Relaxed surfaces of CaTb6PtI12 (R-3)

Miller indices refer to the conventional cell with roughly a = 15.6 Å, c = 10.8 Å. A slab's termination, or an adsorbate's site, needn't be the most stable one. Unless it was free, the lattice is the bulk crystal's, which may come from another functional.

A (11-20) slab (1 Ca, 12 I, 1 Pt and 6 Tb atoms), relaxed in r2SCAN+rVV10:
20
Lattice="9.6246 0 0 4.0096 9.9848 0 0 0 23.921" pbc="T T F"
I 3.084 4.565 7.751
I 8.764 6.186 8.896
I 9.732 1.88 9.486
Tb 11.638 6.595 9.791
I 4.946 7.673 10.124
Tb 2.894 3.02 10.376
I 5.97 3.443 10.764
I 10.68 9.228 11.32
Tb 9.036 4.36 11.356
Ca 0 0 11.96
Pt 2.005 4.992 11.96
I 2.954 0.757 12.601
Tb 4.598 5.625 12.565
I 7.664 6.542 13.156
Tb 10.741 6.964 13.545
I 8.689 2.311 13.797
Tb 1.996 3.39 14.13
I 3.902 8.104 14.435
I 4.871 3.799 15.025
I 10.55 5.42 16.17

A (11-20) slab with CO added as an adsorbate (1 C, 1 Ca, 12 I, 1 O, 1 Pt and 6 Tb atoms), relaxed in r2SCAN+rVV10 with the first 13 atoms held:
22
Lattice="9.6246 0 0 4.0096 9.9848 0 0 0 23.921" pbc="T T F"
I 3.084 4.565 6.501
I 8.764 6.186 7.646
I 9.732 1.88 8.236
Tb 11.638 6.595 8.541
I 4.946 7.673 8.874
Tb 2.894 3.02 9.126
I 5.97 3.443 9.514
Tb 9.036 4.36 10.106
I 10.68 9.228 10.07
Ca 0 0 10.71
Pt 2.005 4.992 10.71
Tb 4.598 5.625 11.315
I 2.954 0.757 11.351
I 7.666 6.545 11.9
Tb 10.741 6.96 12.303
I 8.663 2.313 12.524
Tb 1.985 3.373 12.917
I 3.903 8.111 13.187
I 4.889 3.816 13.773
C 2.036 1.565 14.814
I 10.535 5.442 14.934
O 2.075 0.807 15.648
